Relaxed structures from a DFT study of RuO(dmpd) adsorbed on Ru(0001)

They can include metastable forms and reference structures, such as a clean host or a free molecule. Learned potentials proposed many of the starting structures, and made any amorphous part.

A slab (C7H11ORu65), relaxed in rev-vdW-DF2 with the first 32 atoms held:
84
Lattice="10.8425 0 0 -5.4212 9.3898 0 0 0 25" pbc="T T F"
Ru 0 1.565 6
Ru 2.711 1.565 6
Ru 5.421 1.565 6
Ru 8.132 1.565 6
Ru -1.355 3.912 6
Ru 1.355 3.912 6
Ru 4.066 3.912 6
Ru 6.777 3.912 6
Ru -2.711 6.26 6
Ru 0 6.26 6
Ru 2.711 6.26 6
Ru 5.421 6.26 6
Ru -4.066 8.607 6
Ru -1.355 8.607 6
Ru 1.355 8.607 6
Ru 4.066 8.607 6
Ru 1.355 0.783 8.138
Ru 4.066 0.783 8.138
Ru 6.777 0.783 8.138
Ru 9.487 0.783 8.138
Ru 0 3.13 8.138
Ru 2.711 3.13 8.138
Ru 5.421 3.13 8.138
Ru 8.132 3.13 8.138
Ru -1.355 5.477 8.138
Ru 1.355 5.477 8.138
Ru 4.066 5.477 8.138
Ru 6.777 5.477 8.138
Ru -2.711 7.825 8.138
Ru 0 7.825 8.138
Ru 2.711 7.825 8.138
Ru 5.421 7.825 8.138
Ru 5.433 1.559 10.239
Ru 0.006 1.557 10.277
Ru 2.721 1.55 10.273
Ru 8.146 1.567 10.291
Ru -1.351 3.894 10.254
Ru 1.361 3.908 10.268
Ru 4.08 3.91 10.271
Ru 6.784 3.914 10.275
Ru -2.714 6.257 10.278
Ru 0.025 6.269 10.253
Ru 2.725 6.255 10.266
Ru 5.422 6.27 10.255
Ru -4.068 8.607 10.253
Ru -1.36 8.608 10.261
Ru 1.364 8.611 10.289
Ru 4.067 8.609 10.274
Ru 1.354 0.747 12.325
Ru 9.498 0.803 12.334
Ru 0.019 3.128 12.324
Ru 2.687 3.143 12.315
Ru 5.386 3.115 12.341
Ru -1.187 5.428 12.324
Ru 1.4 5.477 12.325
Ru 4.078 5.476 12.324
Ru 2.73 7.807 12.329
Ru 5.398 7.832 12.326
Ru 6.808 0.77 12.358
Ru 8.151 3.202 12.413
Ru 6.704 5.431 12.403
Ru 0.002 7.802 12.351
Ru -2.736 7.901 12.352
Ru 4.045 0.755 12.45
O 7.483 4.479 14.016
C 5.404 1.415 14.062
Ru -2.327 6.164 14.203
H 6.424 0.922 14.283
H 5.463 2.474 14.43
C 4.262 0.674 14.641
H 0.064 8.294 14.625
C -0.959 8.649 14.869
H 3.31 2.55 15.095
H 2.232 1.165 15.297
C 3.268 1.501 15.43
H -0.079 6.242 15.719
C -1.714 7.716 15.657
H -3.718 8.58 15.719
C -1.136 6.421 15.944
C -2.993 8.084 16.379
H 3.51 1.476 16.508
H -1.518 5.88 16.814
H -3.469 7.175 16.776
H -2.792 8.748 17.236

A slab (C7H11ORu65), relaxed in rev-vdW-DF2 with the first 32 atoms held:
84
Lattice="10.8425 0 0 -5.4212 9.3898 0 0 0 25" pbc="T T F"
Ru 0 1.565 6
Ru 2.711 1.565 6
Ru 5.421 1.565 6
Ru 8.132 1.565 6
Ru -1.355 3.912 6
Ru 1.355 3.912 6
Ru 4.066 3.912 6
Ru 6.777 3.912 6
Ru -2.711 6.26 6
Ru 0 6.26 6
Ru 2.711 6.26 6
Ru 5.421 6.26 6
Ru -4.066 8.607 6
Ru -1.355 8.607 6
Ru 1.355 8.607 6
Ru 4.066 8.607 6
Ru 1.355 0.783 8.138
Ru 4.066 0.783 8.138
Ru 6.777 0.783 8.138
Ru 9.487 0.783 8.138
Ru 0 3.13 8.138
Ru 2.711 3.13 8.138
Ru 5.421 3.13 8.138
Ru 8.132 3.13 8.138
Ru -1.355 5.477 8.138
Ru 1.355 5.477 8.138
Ru 4.066 5.477 8.138
Ru 6.777 5.477 8.138
Ru -2.711 7.825 8.138
Ru 0 7.825 8.138
Ru 2.711 7.825 8.138
Ru 5.421 7.825 8.138
Ru 8.139 1.542 10.257
Ru 0.002 1.568 10.251
Ru 2.71 1.56 10.266
Ru 5.422 1.564 10.27
Ru -1.353 3.919 10.277
Ru 1.362 3.929 10.25
Ru 4.072 3.908 10.264
Ru 6.763 3.927 10.251
Ru -2.688 6.244 10.263
Ru 0.004 6.252 10.265
Ru 2.719 6.265 10.28
Ru 5.435 6.253 10.284
Ru -4.064 8.61 10.272
Ru -1.35 8.604 10.274
Ru 1.358 8.595 10.27
Ru 4.057 8.613 10.274
Ru 1.385 0.796 12.316
Ru 4.071 0.781 12.323
Ru 6.757 0.76 12.329
Ru 2.702 3.132 12.316
Ru 5.396 3.108 12.323
Ru 7.971 3.051 12.33
Ru 1.358 5.478 12.324
Ru 4.015 5.456 12.333
Ru -2.682 7.825 12.35
Ru -0.011 7.796 12.333
Ru 5.419 7.85 12.343
Ru 2.704 7.856 12.328
Ru 9.492 0.832 12.416
Ru 0.072 3.103 12.386
Ru -1.322 5.549 12.389
Ru 6.733 5.513 12.489
O -0.541 2.038 13.96
C 6.664 7.011 14.119
Ru -1.682 3.702 14.225
H 5.786 7.707 14.333
H -3.237 7.529 14.443
C 6.452 5.667 14.669
H 4.31 6.011 14.705
H 6.009 2.728 14.939
H 4.757 4.366 15.207
C 5.072 5.413 15.247
C 7.622 5.037 15.299
H -2.442 5.748 15.609
C 6.57 2.73 15.889
C 7.685 3.738 15.895
H 6.971 1.717 16.033
H 5.041 5.74 16.305
C -1.872 3.345 16.354
H 9.122 2.329 16.719
H 5.858 2.939 16.704
H -1.16 4.096 16.719

A slab (C7H11ORu65), relaxed in rev-vdW-DF2 with the first 32 atoms held:
84
Lattice="10.8425 0 0 -5.4212 9.3898 0 0 0 25" pbc="T T F"
Ru 0 1.565 6
Ru 2.711 1.565 6
Ru 5.421 1.565 6
Ru 8.132 1.565 6
Ru -1.355 3.912 6
Ru 1.355 3.912 6
Ru 4.066 3.912 6
Ru 6.777 3.912 6
Ru -2.711 6.26 6
Ru 0 6.26 6
Ru 2.711 6.26 6
Ru 5.421 6.26 6
Ru -4.066 8.607 6
Ru -1.355 8.607 6
Ru 1.355 8.607 6
Ru 4.066 8.607 6
Ru 1.355 0.783 8.138
Ru 4.066 0.783 8.138
Ru 6.777 0.783 8.138
Ru 9.487 0.783 8.138
Ru 0 3.13 8.138
Ru 2.711 3.13 8.138
Ru 5.421 3.13 8.138
Ru 8.132 3.13 8.138
Ru -1.355 5.477 8.138
Ru 1.355 5.477 8.138
Ru 4.066 5.477 8.138
Ru 6.777 5.477 8.138
Ru -2.711 7.825 8.138
Ru 0 7.825 8.138
Ru 2.711 7.825 8.138
Ru 5.421 7.825 8.138
Ru -0.002 1.558 10.274
Ru 2.717 1.557 10.273
Ru 5.423 1.561 10.276
Ru 8.132 1.567 10.26
Ru -1.346 3.895 10.276
Ru 1.366 3.912 10.252
Ru 4.078 3.905 10.267
Ru 6.779 3.909 10.257
Ru 2.719 6.247 10.267
Ru -2.699 6.251 10.262
Ru -0.005 6.253 10.265
Ru 5.425 6.258 10.28
Ru -4.064 8.606 10.273
Ru -1.349 8.603 10.263
Ru 1.355 8.602 10.268
Ru 4.07 8.615 10.283
Ru 1.382 0.785 12.332
Ru 4.067 0.778 12.33
Ru 2.713 3.129 12.327
Ru 5.437 3.137 12.332
Ru 4.073 5.438 12.325
Ru 1.389 5.487 12.316
Ru 6.754 5.481 12.321
Ru -2.713 7.837 12.319
Ru -0.019 7.826 12.319
Ru 2.683 7.792 12.344
Ru 5.461 7.798 12.33
Ru 6.757 0.77 12.356
Ru 0.142 3.073 12.374
Ru 8.016 3.085 12.369
Ru -1.363 5.563 12.387
Ru 9.495 0.741 12.498
C 2.774 9.232 14.104
Ru -1.243 3.652 14.243
O -1.313 5.557 14.312
H 2.631 8.12 14.326
H 7.265 0.377 14.439
C 9.446 0.368 14.663
H 4.925 7.78 14.66
H 1.32 1.62 15.039
C 4.989 8.734 15.228
H -4.808 9.057 15.216
C 9.315 1.67 15.326
H 8.294 1.896 15.663
C -0.488 2.458 15.918
C 0.973 2.11 15.962
H 1.576 3.019 16.096
H 4.714 8.496 16.274
C -0.941 3.717 16.402
H 1.178 1.434 16.81
H -1.965 3.838 16.769
H -0.217 4.448 16.763

A slab (C7H11ORu65), relaxed in rev-vdW-DF2 with the first 32 atoms held:
84
Lattice="10.8425 0 0 -5.4212 9.3898 0 0 0 25" pbc="T T F"
Ru 0 1.565 6
Ru 2.711 1.565 6
Ru 5.421 1.565 6
Ru 8.132 1.565 6
Ru -1.355 3.912 6
Ru 1.355 3.912 6
Ru 4.066 3.912 6
Ru 6.777 3.912 6
Ru -2.711 6.26 6
Ru 0 6.26 6
Ru 2.711 6.26 6
Ru 5.421 6.26 6
Ru -4.066 8.607 6
Ru -1.355 8.607 6
Ru 1.355 8.607 6
Ru 4.066 8.607 6
Ru 1.355 0.783 8.138
Ru 4.066 0.783 8.138
Ru 6.777 0.783 8.138
Ru 9.487 0.783 8.138
Ru 0 3.13 8.138
Ru 2.711 3.13 8.138
Ru 5.421 3.13 8.138
Ru 8.132 3.13 8.138
Ru -1.355 5.477 8.138
Ru 1.355 5.477 8.138
Ru 4.066 5.477 8.138
Ru 6.777 5.477 8.138
Ru -2.711 7.825 8.138
Ru 0 7.825 8.138
Ru 2.711 7.825 8.138
Ru 5.421 7.825 8.138
Ru 0.007 1.567 10.229
Ru 5.428 6.244 10.248
Ru 2.719 1.559 10.263
Ru 5.43 1.557 10.274
Ru 8.133 1.557 10.261
Ru -1.338 3.908 10.282
Ru 1.352 3.908 10.28
Ru 4.076 3.912 10.267
Ru 6.78 3.911 10.268
Ru -2.706 6.256 10.273
Ru 0.006 6.259 10.262
Ru 2.719 6.258 10.274
Ru -4.06 8.612 10.284
Ru -1.35 8.602 10.273
Ru 1.364 8.604 10.273
Ru 4.072 8.611 10.281
Ru 4.058 0.784 12.332
Ru 6.792 0.781 12.335
Ru 5.423 3.12 12.332
Ru 8.1 3.15 12.322
Ru 2.756 3.151 12.324
Ru -1.338 5.461 12.33
Ru 1.343 5.464 12.33
Ru 4.07 5.47 12.323
Ru 6.782 5.471 12.323
Ru -2.712 7.838 12.342
Ru 0.004 7.819 12.329
Ru 2.719 7.838 12.344
Ru 5.425 7.782 12.349
Ru 9.432 0.75 12.402
Ru 1.416 0.751 12.401
Ru 0.002 3.201 12.389
O 0.004 1.532 13.663
Ru 5.422 9.123 14.592
H 2.187 7.747 15.184
H -2.169 7.789 15.174
H -3.154 6.3 15.252
H 3.194 6.272 15.252
H 5.44 6.371 15.811
C -2.914 7.238 15.773
C 2.942 7.206 15.777
H 2.388 0.529 15.862
H 8.448 0.5 15.866
C 5.434 7.441 16.041
C -4.131 8.083 16.032
C 4.148 8.067 16.033
C 1.417 0.116 16.153
C 9.425 0.099 16.156
H 2.471 6.945 16.742
H -2.435 6.989 16.736
H 0.925 0.673 16.951
H 9.911 0.66 16.954

A slab (C7H11ORu65), relaxed in rev-vdW-DF2 with the first 32 atoms held:
84
Lattice="10.8425 0 0 -5.4212 9.3898 0 0 0 25" pbc="T T F"
Ru 0 1.565 6
Ru 2.711 1.565 6
Ru 5.421 1.565 6
Ru 8.132 1.565 6
Ru -1.355 3.912 6
Ru 1.355 3.912 6
Ru 4.066 3.912 6
Ru 6.777 3.912 6
Ru -2.711 6.26 6
Ru 0 6.26 6
Ru 2.711 6.26 6
Ru 5.421 6.26 6
Ru -4.066 8.607 6
Ru -1.355 8.607 6
Ru 1.355 8.607 6
Ru 4.066 8.607 6
Ru 1.355 0.783 8.138
Ru 4.066 0.783 8.138
Ru 6.777 0.783 8.138
Ru 9.487 0.783 8.138
Ru 0 3.13 8.138
Ru 2.711 3.13 8.138
Ru 5.421 3.13 8.138
Ru 8.132 3.13 8.138
Ru -1.355 5.477 8.138
Ru 1.355 5.477 8.138
Ru 4.066 5.477 8.138
Ru 6.777 5.477 8.138
Ru -2.711 7.825 8.138
Ru 0 7.825 8.138
Ru 2.711 7.825 8.138
Ru 5.421 7.825 8.138
Ru 1.358 3.891 10.245
Ru 2.733 6.264 10.22
Ru 0.001 1.562 10.274
Ru 2.721 1.556 10.268
Ru 5.425 1.561 10.269
Ru 8.139 1.566 10.271
Ru -1.351 3.918 10.277
Ru 4.073 3.922 10.282
Ru 6.787 3.909 10.262
Ru 5.418 6.248 10.29
Ru -2.701 6.256 10.276
Ru -0.001 6.251 10.283
Ru -4.054 8.607 10.273
Ru -1.359 8.61 10.256
Ru 1.365 8.606 10.289
Ru 4.063 8.606 10.276
Ru 1.353 0.792 12.333
Ru 4.077 0.78 12.328
Ru 6.788 0.797 12.334
Ru 9.482 0.764 12.333
Ru 0.018 3.122 12.326
Ru 2.713 3.081 12.323
Ru 5.421 3.146 12.332
Ru 8.125 3.114 12.326
Ru 1.337 5.424 12.323
Ru 6.741 5.473 12.327
Ru -2.728 7.834 12.326
Ru 5.471 7.848 12.33
Ru -1.313 5.499 12.402
Ru 4.113 5.452 12.4
Ru -0.017 7.875 12.361
Ru 2.711 7.908 12.392
O 2.594 6.314 13.66
H -2.314 5.473 14.436
Ru 0.647 6.387 14.538
C -1.338 5.424 14.963
H -2.384 8.024 15.038
H -1.063 4.41 15.269
H 2.036 8.773 15.265
C 1.124 8.26 15.584
H 0.236 8.889 15.565
C -1.022 6.536 15.815
C -1.964 7.689 16.004
H 3.437 7.109 16.393
C 1.288 7.163 16.49
H -1.495 8.549 16.499
C 0.187 6.264 16.605
H -2.809 7.366 16.635
H 0.33 5.3 17.106
C 2.627 6.822 17.079
H 2.717 5.749 17.297
H 2.775 7.378 18.02

A slab (C7H11ORu65), relaxed in rev-vdW-DF2 with the first 32 atoms held:
84
Lattice="10.8425 0 0 -5.4212 9.3898 0 0 0 25" pbc="T T F"
Ru 0 1.565 6
Ru 2.711 1.565 6
Ru 5.421 1.565 6
Ru 8.132 1.565 6
Ru -1.355 3.912 6
Ru 1.355 3.912 6
Ru 4.066 3.912 6
Ru 6.777 3.912 6
Ru -2.711 6.26 6
Ru 0 6.26 6
Ru 2.711 6.26 6
Ru 5.421 6.26 6
Ru -4.066 8.607 6
Ru -1.355 8.607 6
Ru 1.355 8.607 6
Ru 4.066 8.607 6
Ru 1.355 0.783 8.138
Ru 4.066 0.783 8.138
Ru 6.777 0.783 8.138
Ru 9.487 0.783 8.138
Ru 0 3.13 8.138
Ru 2.711 3.13 8.138
Ru 5.421 3.13 8.138
Ru 8.132 3.13 8.138
Ru -1.355 5.477 8.138
Ru 1.355 5.477 8.138
Ru 4.066 5.477 8.138
Ru 6.777 5.477 8.138
Ru -2.711 7.825 8.138
Ru 0 7.825 8.138
Ru 2.711 7.825 8.138
Ru 5.421 7.825 8.138
Ru 2.713 6.245 10.241
Ru -0.001 1.558 10.279
Ru 2.718 1.565 10.273
Ru 5.425 1.569 10.256
Ru 8.143 1.554 10.29
Ru -1.342 3.918 10.273
Ru 1.36 3.899 10.272
Ru 4.079 3.918 10.267
Ru 6.783 3.911 10.274
Ru -2.705 6.251 10.263
Ru 0 6.263 10.264
Ru 5.428 6.258 10.27
Ru -4.062 8.602 10.25
Ru -1.346 8.593 10.266
Ru 1.359 8.602 10.273
Ru 4.07 8.608 10.276
Ru 4.074 0.787 12.323
Ru 5.442 3.124 12.328
Ru 0.002 3.177 12.321
Ru 2.743 3.184 12.319
Ru 8.134 3.176 12.331
Ru 1.352 5.441 12.312
Ru -1.368 5.488 12.321
Ru 4.057 5.508 12.324
Ru 6.775 5.468 12.324
Ru -2.708 7.805 12.341
Ru 5.421 7.779 12.328
Ru 1.399 0.844 12.398
Ru 6.77 0.958 12.387
Ru 2.823 7.737 12.372
Ru -0.067 7.771 12.399
Ru 9.492 0.795 12.491
C -2.818 9.361 14.102
Ru 1.793 8.828 14.177
H -2.913 8.25 14.334
C 0.146 0.219 14.406
O 0.165 7.994 14.368
H 5.587 8.49 14.436
H 3.587 0.318 14.495
C 1.472 0.809 14.526
H -0.771 2.933 14.699
C 9.709 0.759 14.827
H 2.848 2.312 15.202
H 1.169 2.864 15.243
C 9.546 2.184 15.315
H 8.48 2.459 15.301
C 1.812 1.993 15.401
C 3.36 9.197 15.48
H 3.804 8.226 15.749
H 8.258 0.261 16.342
H -0.932 2.28 16.355
H 1.746 1.703 16.466
